Relaxed surfaces of Ga2Mo3O12 (P21/c)

Miller indices refer to the conventional cell with roughly a = 9.1 Å, b = 9.3 Å, c = 15.5 Å, beta = 125.2°. A slab's termination, or an adsorbate's site, needn't be the most stable one. Unless it was free, the lattice is the bulk crystal's, which may come from another functional.

A (001) slab (8 Ga, 12 Mo and 48 O atoms), relaxed in r2SCAN+U with the first 36 atoms held:
68
Lattice="9.0514 0 0 0 9.2701 0 0 0 27.1522" pbc="T T F"
Mo 8.86 6.947 9.053
Mo 0.312 2.324 9.271
O 5.959 0.665 9.381
O 2.617 5.322 9.577
O 1.597 1.361 9.983
O 8.162 5.698 10.083
O 0.809 7.988 10.056
O 5.346 5.585 10.545
O 8.374 3.017 10.567
Ga 6.884 4.35 10.647
Ga 2.354 8.973 10.689
Mo 5.554 1.126 11.027
Mo 3.632 5.722 10.963
O 5.737 2.876 11.203
O 3.865 0.745 11.318
O 3.233 7.379 11.408
O 6.571 0.228 12.163
O 3.262 4.627 12.284
O 1.444 9.262 12.368
O 7.186 4.863 12.489
O 1.473 2.744 13.244
O 0.841 5.38 13.334
O 8.021 7.511 13.45
Mo 8.203 5.761 13.626
Mo 1.074 1.087 13.689
Ga 2.352 4.338 13.963
Ga 6.874 8.986 14.005
O 8.411 0.95 14.108
O 5.384 7.652 14.086
O 5.595 1.063 14.57
O 3.897 3.353 14.596
O 3.109 5.996 14.67
O 2.089 0.687 15.075
O 7.798 5.3 15.272
Mo 4.395 6.959 15.381
Mo 4.897 2.312 15.599
O 6.056 4.552 6.066
O 2.621 8.964 6.291
O 6.125 1.824 6.814
O 3.346 6.293 7.023
O 5.352 8.491 6.981
Mo 5.584 3.49 7.281
Mo 3.629 8.068 7.306
O 3.783 3.632 7.535
Ga 6.717 0.286 7.723
Ga 2.377 4.883 7.792
O 0.792 6.17 7.817
O 1.054 3.539 8.198
O 7.655 7.95 8.22
O 8.376 1.258 8.27
O 6.48 3.913 8.767
O 3.252 8.503 8.994
O 1.453 3.868 15.658
O 7.277 8.549 15.886
O 6.101 3.316 16.432
O 5.381 5.894 16.383
O 3.652 8.174 16.454
O 3.914 1.533 16.835
Ga 2.332 0.251 16.861
Ga 7.04 4.924 16.93
O 0.924 8.27 17.119
Mo 1.075 3.433 17.346
Mo 8.173 8.128 17.372
O 1.359 1.659 17.63
O 8.404 3.855 17.67
O 7.634 6.46 17.838
O 2.082 4.33 18.361
O 7.7 9.188 18.588

A (001) slab with H2O added as an adsorbate (8 Ga, 2 H, 12 Mo and 49 O atoms), relaxed in r2SCAN+U with the first 20 atoms held:
71
Lattice="9.0514 0 0 0 9.2701 0 0 0 27.1522" pbc="T T F"
O 6.056 4.552 6.065
O 2.621 8.964 6.29
O 6.125 1.824 6.814
O 3.346 6.293 7.022
O 5.352 8.491 6.981
Mo 5.584 3.49 7.28
Mo 3.629 8.068 7.305
O 3.783 3.632 7.535
Ga 6.717 0.286 7.722
Ga 2.377 4.883 7.791
O 0.792 6.17 7.817
O 1.054 3.539 8.197
O 7.655 7.95 8.22
O 8.376 1.258 8.27
O 6.48 3.913 8.767
O 3.252 8.503 8.993
Mo 8.86 6.947 9.053
Mo 0.312 2.324 9.271
O 5.959 0.665 9.38
O 2.617 5.322 9.577
O 1.62 1.374 9.939
O 8.07 5.747 10.07
O 0.808 7.966 10.071
O 8.385 3.039 10.564
Ga 6.848 4.332 10.603
O 5.295 5.571 10.629
Ga 2.372 8.963 10.63
Mo 3.581 5.708 11.025
Mo 5.557 1.101 11.059
O 5.74 2.844 11.243
O 3.865 0.728 11.325
O 3.169 7.354 11.485
O 1.354 0.118 12.215
O 6.514 0.225 12.259
O 3.193 4.596 12.328
O 7.213 4.85 12.436
O 0.847 5.311 13.38
O 7.969 7.449 13.538
O 1.663 2.623 13.639
Mo 8.204 5.702 13.613
Mo 1.119 0.942 13.732
O 8.449 0.877 14.116
Ga 2.409 4.371 14.109
Ga 6.887 9.01 14.149
O 5.338 7.828 14.28
O 4.098 3.525 14.655
O 3.128 6.11 14.669
O 5.776 1.247 14.759
O 2.124 0.023 14.869
O 7.751 5.109 15.214
Mo 4.377 7 15.52
Mo 4.878 2.394 15.743
O 1.69 4.195 15.903
O 7.268 8.572 16.021
O 5.387 5.866 16.407
O 0.86 1.52 16.675
O 3.626 1.572 16.671
O 3.682 8.11 16.716
Ga 2.245 0.109 16.796
O 5.956 3.311 16.831
Ga 7.009 4.889 16.93
O 0.898 8.05 17.134
Mo 0.983 3.221 17.219
Mo 8.179 8.044 17.455
O 8.422 3.848 17.653
O 7.592 6.386 17.887
O 1.983 3.19 18.612
O 2.428 0.473 18.79
O 7.889 9.089 18.756
H 2.423 1.452 18.92
H 1.68 0.124 19.292

A (001) slab with H2O added as an adsorbate (8 Ga, 2 H, 12 Mo and 49 O atoms), relaxed in r2SCAN+U with the first 20 atoms held:
71
Lattice="9.0514 0 0 0 9.2701 0 0 0 27.1522" pbc="T T F"
O 6.056 4.552 6.065
O 2.621 8.964 6.29
O 6.125 1.824 6.814
O 3.346 6.293 7.022
O 5.352 8.491 6.981
Mo 5.584 3.49 7.28
Mo 3.629 8.068 7.305
O 3.783 3.632 7.535
Ga 6.717 0.286 7.722
Ga 2.377 4.883 7.791
O 0.792 6.17 7.817
O 1.054 3.539 8.197
O 7.655 7.95 8.22
O 8.376 1.258 8.27
O 6.48 3.913 8.767
O 3.252 8.503 8.993
Mo 8.86 6.947 9.053
Mo 0.312 2.324 9.271
O 5.959 0.665 9.38
O 2.617 5.322 9.577
O 1.626 1.376 9.931
O 8.069 5.747 10.07
O 0.807 7.967 10.07
O 8.385 3.038 10.565
Ga 6.846 4.334 10.599
O 5.291 5.576 10.626
Ga 2.371 8.965 10.628
Mo 3.579 5.711 11.025
Mo 5.559 1.102 11.061
O 5.735 2.846 11.238
O 3.868 0.724 11.328
O 3.161 7.356 11.486
O 1.335 0.142 12.2
O 6.519 0.239 12.269
O 3.198 4.597 12.331
O 7.204 4.856 12.429
O 0.843 5.349 13.357
O 1.601 2.66 13.602
Mo 8.193 5.696 13.614
O 7.925 7.438 13.595
Mo 1.124 0.96 13.723
Ga 2.383 4.383 14.1
O 8.467 0.828 14.152
Ga 6.868 9.026 14.172
O 5.302 7.872 14.28
O 4.032 3.495 14.687
O 3.137 6.106 14.657
O 2.232 0.088 14.804
O 5.78 1.283 14.761
O 7.759 5.048 15.199
Mo 4.372 7.006 15.515
Mo 4.853 2.386 15.768
O 1.652 4.226 15.891
O 7.178 8.619 16.079
O 5.412 5.88 16.379
O 0.868 1.521 16.576
Ga 2.236 0.096 16.738
O 3.646 1.529 16.726
O 3.657 8.083 16.73
O 5.912 3.327 16.848
O 0.878 7.985 16.838
Ga 7.007 4.877 16.916
Mo 0.957 3.21 17.179
Mo 8.229 8.023 17.387
O 8.387 3.802 17.641
O 7.636 6.376 17.847
O 1.95 3.164 18.57
O 8.207 9.053 18.746
O 2.145 0.352 18.751
H 2.282 1.307 18.932
H 1.234 0.161 19.043

A (001) slab with H2O added as an adsorbate (8 Ga, 2 H, 12 Mo and 49 O atoms), relaxed in r2SCAN+U with the first 20 atoms held:
71
Lattice="9.0514 0 0 0 9.2701 0 0 0 27.1522" pbc="T T F"
O 6.056 4.552 6.065
O 2.621 8.964 6.29
O 6.125 1.824 6.814
O 3.346 6.293 7.022
O 5.352 8.491 6.981
Mo 5.584 3.49 7.28
Mo 3.629 8.068 7.305
O 3.783 3.632 7.535
Ga 6.717 0.286 7.722
Ga 2.377 4.883 7.791
O 0.792 6.17 7.817
O 1.054 3.539 8.197
O 7.655 7.95 8.22
O 8.376 1.258 8.27
O 6.48 3.913 8.767
O 3.252 8.503 8.993
Mo 8.86 6.947 9.053
Mo 0.312 2.324 9.271
O 5.959 0.665 9.38
O 2.617 5.322 9.577
O 1.596 1.364 9.973
O 8.081 5.746 10.08
O 0.814 7.965 10.063
O 8.385 3.041 10.561
Ga 6.864 4.335 10.621
O 5.323 5.58 10.595
Ga 2.371 8.958 10.633
Mo 5.541 1.101 11.049
Mo 3.615 5.732 10.998
O 3.842 0.763 11.312
O 5.762 2.838 11.259
O 3.223 7.378 11.461
O 6.487 0.155 12.2
O 3.252 4.659 12.335
O 1.376 9.262 12.268
O 7.196 4.848 12.477
O 1.514 2.742 13.135
O 0.825 5.402 13.375
O 7.96 7.5 13.466
Mo 1.043 1.107 13.571
Mo 8.173 5.752 13.639
O 8.385 1.006 13.995
Ga 2.325 4.337 14.003
Ga 6.87 8.987 14.083
O 5.351 7.656 14.316
O 5.619 1.115 14.566
O 3.904 3.376 14.633
O 3.083 5.978 14.809
O 2.065 0.61 14.937
O 7.73 5.282 15.275
Mo 4.904 2.326 15.625
O 1.386 3.807 15.604
Mo 4.347 6.931 15.574
O 7.314 8.694 15.934
O 6.159 3.271 16.422
O 5.337 5.866 16.572
O 3.629 8.177 16.623
Ga 2.328 0.295 16.763
O 3.883 1.546 16.848
Ga 7.016 4.94 17.069
O 0.957 8.311 17.103
Mo 1.115 3.44 17.321
Mo 8.223 8.216 17.395
O 1.319 1.665 17.575
O 8.49 3.922 17.739
O 7.736 6.541 17.796
O 2.263 4.282 18.252
H 5.048 4.558 18.724
O 7.778 9.235 18.668
O 6.009 4.539 18.843
H 6.239 3.659 19.165

A (001) slab with NH3 added as an adsorbate (8 Ga, 3 H, 12 Mo, 1 N and 48 O atoms), relaxed in r2SCAN+U with the first 20 atoms held:
72
Lattice="9.0514 0 0 0 9.2701 0 0 0 27.1522" pbc="T T F"
O 6.056 4.552 6.065
O 2.621 8.964 6.29
O 6.125 1.824 6.814
O 3.346 6.293 7.022
O 5.352 8.491 6.981
Mo 5.584 3.49 7.28
Mo 3.629 8.068 7.305
O 3.783 3.632 7.535
Ga 6.717 0.286 7.722
Ga 2.377 4.883 7.791
O 0.792 6.17 7.817
O 1.054 3.539 8.197
O 7.655 7.95 8.22
O 8.376 1.258 8.27
O 6.48 3.913 8.767
O 3.252 8.503 8.993
Mo 8.86 6.947 9.053
Mo 0.312 2.324 9.271
O 5.959 0.665 9.38
O 2.617 5.322 9.577
O 1.614 1.372 9.951
O 8.07 5.747 10.071
O 0.807 7.966 10.072
O 8.383 3.041 10.561
Ga 6.847 4.334 10.602
O 5.297 5.575 10.622
Ga 2.372 8.961 10.635
Mo 3.584 5.709 11.022
Mo 5.559 1.105 11.057
O 5.735 2.848 11.238
O 3.87 0.724 11.328
O 3.172 7.354 11.483
O 1.371 0.095 12.238
O 6.533 0.236 12.25
O 3.195 4.597 12.324
O 7.201 4.856 12.436
O 0.84 5.329 13.354
O 7.947 7.457 13.548
O 1.646 2.635 13.608
Mo 8.198 5.711 13.606
Mo 1.126 0.951 13.738
O 8.461 0.871 14.141
Ga 2.394 4.382 14.099
Ga 6.875 9.027 14.144
O 5.304 7.867 14.254
O 5.783 1.286 14.72
O 4.076 3.542 14.662
O 3.108 6.128 14.653
O 2.135 0.089 14.912
O 7.767 5.11 15.209
Mo 4.365 7.014 15.495
Mo 4.89 2.415 15.731
O 1.663 4.193 15.876
O 7.2 8.597 16.025
O 5.392 5.872 16.348
O 3.677 1.574 16.683
O 3.672 8.094 16.724
O 0.889 1.542 16.8
O 5.974 3.325 16.822
Ga 2.234 0.117 16.85
Ga 7.015 4.902 16.921
O 0.846 8.043 17.07
Mo 1 3.273 17.253
Mo 8.142 8.061 17.438
O 8.432 3.895 17.68
O 7.544 6.41 17.887
O 2.022 3.367 18.618
O 7.883 9.104 18.751
N 2.507 0.366 18.859
H 2.532 1.369 19.058
H 3.391 9.229 19.141
H 1.76 9.217 19.402

A (001) slab with NH3 added as an adsorbate (8 Ga, 3 H, 12 Mo, 1 N and 48 O atoms), relaxed in r2SCAN+U with the first 20 atoms held:
72
Lattice="9.0514 0 0 0 9.2701 0 0 0 27.1522" pbc="T T F"
O 6.056 4.552 6.065
O 2.621 8.964 6.29
O 6.125 1.824 6.814
O 3.346 6.293 7.022
O 5.352 8.491 6.981
Mo 5.584 3.49 7.28
Mo 3.629 8.068 7.305
O 3.783 3.632 7.535
Ga 6.717 0.286 7.722
Ga 2.377 4.883 7.791
O 0.792 6.17 7.817
O 1.054 3.539 8.197
O 7.655 7.95 8.22
O 8.376 1.258 8.27
O 6.48 3.913 8.767
O 3.252 8.503 8.993
Mo 8.86 6.947 9.053
Mo 0.312 2.324 9.271
O 5.959 0.665 9.38
O 2.617 5.322 9.577
O 1.631 1.374 9.904
O 8.084 5.747 10.085
O 0.82 7.959 10.052
O 8.39 3.032 10.577
Ga 6.865 4.342 10.626
O 5.302 5.593 10.605
Ga 2.371 8.956 10.611
Mo 5.51 1.131 11.038
Mo 3.596 5.702 11.026
O 5.731 2.869 11.242
O 3.813 0.774 11.299
O 3.171 7.349 11.49
O 1.249 0.125 12.117
O 6.406 0.232 12.255
O 3.303 4.571 12.347
O 7.244 4.906 12.463
O 0.94 5.416 13.213
O 8.089 7.634 13.207
O 1.617 2.654 13.434
Mo 8.32 5.899 13.461
Mo 1.001 1.013 13.587
O 8.329 1.062 13.96
Ga 2.411 4.309 14.074
Ga 6.905 9.004 14.087
O 5.529 7.595 14.301
O 3.211 5.982 14.688
O 1.951 0.062 14.758
O 5.591 1.003 14.844
O 3.837 3.318 14.976
O 7.988 5.681 15.176
Mo 4.456 6.888 15.518
O 6.501 3.525 15.641
O 1.331 4.181 15.683
Mo 5.15 2.42 15.8
O 7.574 8.595 15.856
O 3.692 8.116 16.515
Ga 2.21 0.135 16.593
O 5.389 5.794 16.574
O 0.75 1.54 16.696
Ga 7.136 5.082 16.724
O 3.488 1.453 16.926
Mo 0.811 3.276 17.113
O 1.058 8.224 17.411
Mo 8.28 8.188 17.434
H 3.181 2.115 17.571
N 5.648 2.363 17.698
O 8.241 3.896 17.655
O 7.704 6.534 17.824
H 6.576 2.633 18
H 5.208 1.733 18.35
O 1.995 3.432 18.331
O 7.692 9.248 18.611

A (001) slab with NH3 added as an adsorbate (8 Ga, 3 H, 12 Mo, 1 N and 48 O atoms), relaxed in r2SCAN+U with the first 20 atoms held:
72
Lattice="9.0514 0 0 0 9.2701 0 0 0 27.1522" pbc="T T F"
O 6.056 4.552 6.065
O 2.621 8.964 6.29
O 6.125 1.824 6.814
O 3.346 6.293 7.022
O 5.352 8.491 6.981
Mo 5.584 3.49 7.28
Mo 3.629 8.068 7.305
O 3.783 3.632 7.535
Ga 6.717 0.286 7.722
Ga 2.377 4.883 7.791
O 0.792 6.17 7.817
O 1.054 3.539 8.197
O 7.655 7.95 8.22
O 8.376 1.258 8.27
O 6.48 3.913 8.767
O 3.252 8.503 8.993
Mo 8.86 6.947 9.053
Mo 0.312 2.324 9.271
O 5.959 0.665 9.38
O 2.617 5.322 9.577
O 1.617 1.374 9.947
O 8.072 5.748 10.074
O 0.808 7.967 10.069
O 8.383 3.041 10.562
Ga 6.846 4.337 10.6
O 5.296 5.579 10.617
Ga 2.373 8.962 10.633
Mo 3.585 5.71 11.021
Mo 5.559 1.106 11.058
O 5.733 2.85 11.235
O 3.87 0.724 11.33
O 3.17 7.355 11.483
O 1.359 0.1 12.228
O 6.532 0.244 12.256
O 3.205 4.595 12.324
O 7.194 4.86 12.435
O 0.839 5.348 13.33
O 1.622 2.648 13.585
Mo 8.195 5.709 13.605
O 7.928 7.453 13.574
Mo 1.126 0.957 13.728
Ga 2.379 4.387 14.085
O 8.468 0.856 14.156
Ga 6.866 9.037 14.155
O 5.284 7.892 14.259
O 3.113 6.124 14.643
O 5.785 1.306 14.722
O 4.04 3.527 14.682
O 2.174 0.114 14.884
O 7.781 5.084 15.204
Mo 4.359 7.017 15.492
Mo 4.876 2.411 15.744
O 1.627 4.214 15.854
O 7.163 8.623 16.049
O 5.401 5.879 16.334
O 3.686 1.552 16.707
O 3.653 8.078 16.73
Ga 2.224 0.112 16.821
O 0.886 1.546 16.754
O 5.951 3.336 16.831
Ga 7.013 4.898 16.909
O 0.837 8.019 16.96
Mo 0.982 3.275 17.226
Mo 8.158 8.056 17.415
O 8.412 3.875 17.679
O 7.558 6.408 17.868
O 2.017 3.369 18.579
N 2.352 0.333 18.847
O 7.999 9.082 18.76
H 2.54 1.314 19.056
H 3.092 9.033 19.242
H 1.47 0.083 19.287

A (001) slab with NH3 added as an adsorbate (8 Ga, 3 H, 12 Mo, 1 N and 48 O atoms), relaxed in r2SCAN+U with the first 20 atoms held:
72
Lattice="9.0514 0 0 0 9.2701 0 0 0 27.1522" pbc="T T F"
O 6.056 4.552 6.065
O 2.621 8.964 6.29
O 6.125 1.824 6.814
O 3.346 6.293 7.022
O 5.352 8.491 6.981
Mo 5.584 3.49 7.28
Mo 3.629 8.068 7.305
O 3.783 3.632 7.535
Ga 6.717 0.286 7.722
Ga 2.377 4.883 7.791
O 0.792 6.17 7.817
O 1.054 3.539 8.197
O 7.655 7.95 8.22
O 8.376 1.258 8.27
O 6.48 3.913 8.767
O 3.252 8.503 8.993
Mo 8.86 6.947 9.053
Mo 0.312 2.324 9.271
O 5.959 0.665 9.38
O 2.617 5.322 9.577
O 1.598 1.365 9.972
O 8.081 5.748 10.084
O 0.815 7.967 10.059
O 8.386 3.042 10.561
Ga 6.865 4.337 10.626
O 5.325 5.581 10.597
Ga 2.373 8.959 10.633
Mo 5.545 1.1 11.049
Mo 3.615 5.731 10.996
O 3.847 0.757 11.318
O 5.764 2.837 11.258
O 3.22 7.376 11.462
O 6.504 0.153 12.189
O 3.248 4.653 12.327
O 1.37 9.261 12.263
O 7.191 4.843 12.491
O 1.513 2.738 13.137
O 0.818 5.389 13.381
O 7.956 7.489 13.49
Mo 1.041 1.102 13.569
Mo 8.169 5.74 13.659
O 8.387 0.996 14.006
Ga 2.33 4.336 13.998
Ga 6.864 8.984 14.076
O 5.326 7.684 14.284
O 5.621 1.123 14.539
O 3.922 3.394 14.626
O 3.07 5.99 14.788
O 2.072 0.601 14.928
O 7.74 5.271 15.3
Mo 4.337 6.945 15.547
Mo 4.912 2.327 15.61
O 1.417 3.795 15.606
O 7.279 8.692 15.941
O 6.176 3.248 16.42
O 5.346 5.88 16.511
O 3.621 8.17 16.632
Ga 2.329 0.287 16.752
O 3.888 1.543 16.827
Ga 7.01 4.918 17.097
O 0.936 8.312 17.08
Mo 1.155 3.433 17.324
Mo 8.207 8.222 17.391
O 1.337 1.652 17.587
O 8.543 3.939 17.74
O 7.72 6.552 17.825
O 2.307 4.27 18.259
H 4.996 4.516 18.718
O 7.781 9.246 18.67
N 6.005 4.523 18.852
H 6.294 3.612 19.193
H 6.229 5.219 19.554

A (001) slab (8 Ga, 12 Mo and 48 O atoms), relaxed in r2SCAN+U with the first 20 atoms held:
68
Lattice="9.0514 0 0 0 9.2701 0 0 0 27.1522" pbc="T T F"
O 6.056 4.552 6.065
O 2.621 8.964 6.29
O 6.125 1.824 6.814
O 3.346 6.293 7.022
O 5.352 8.491 6.981
Mo 5.584 3.49 7.28
Mo 3.629 8.068 7.305
O 3.783 3.632 7.535
Ga 6.717 0.286 7.722
Ga 2.377 4.883 7.791
O 0.792 6.17 7.817
O 1.054 3.539 8.197
O 7.655 7.95 8.22
O 8.376 1.258 8.27
O 6.48 3.913 8.767
O 3.252 8.503 8.993
Mo 8.86 6.947 9.053
Mo 0.312 2.324 9.271
O 5.959 0.665 9.38
O 2.617 5.322 9.577
O 1.594 1.362 9.971
O 8.083 5.744 10.076
O 0.811 7.963 10.067
O 8.378 3.035 10.559
Ga 6.858 4.339 10.605
O 5.321 5.594 10.586
Ga 2.369 8.956 10.634
Mo 5.531 1.121 11.047
Mo 3.615 5.729 11.001
O 5.733 2.861 11.237
O 3.834 0.771 11.304
O 3.217 7.375 11.464
O 6.455 0.225 12.253
O 3.275 4.652 12.344
O 1.377 9.267 12.266
O 7.218 4.857 12.441
O 1.554 2.731 13.184
O 0.861 5.428 13.326
O 7.951 7.52 13.415
Mo 1.058 1.093 13.589
Mo 8.208 5.781 13.57
O 8.398 1.012 14.007
Ga 2.351 4.345 14.026
Ga 6.875 9.02 14.12
O 5.336 7.748 14.322
O 3.928 3.375 14.688
O 5.724 1.192 14.758
O 3.118 5.995 14.796
O 2.048 0.536 14.952
O 7.765 5.287 15.204
O 1.392 3.855 15.613
Mo 4.36 6.969 15.576
Mo 4.887 2.368 15.763
O 7.386 8.605 15.927
O 5.39 5.925 16.549
O 3.618 8.175 16.646
O 6.036 3.378 16.661
Ga 2.283 0.26 16.795
O 3.808 1.543 16.89
Ga 7.065 4.974 16.93
O 0.964 8.235 17.188
Mo 1.053 3.418 17.31
Mo 8.223 8.152 17.437
O 1.213 1.626 17.508
O 8.425 3.918 17.69
O 7.679 6.483 17.859
O 2.149 4.218 18.316
O 7.751 9.2 18.667
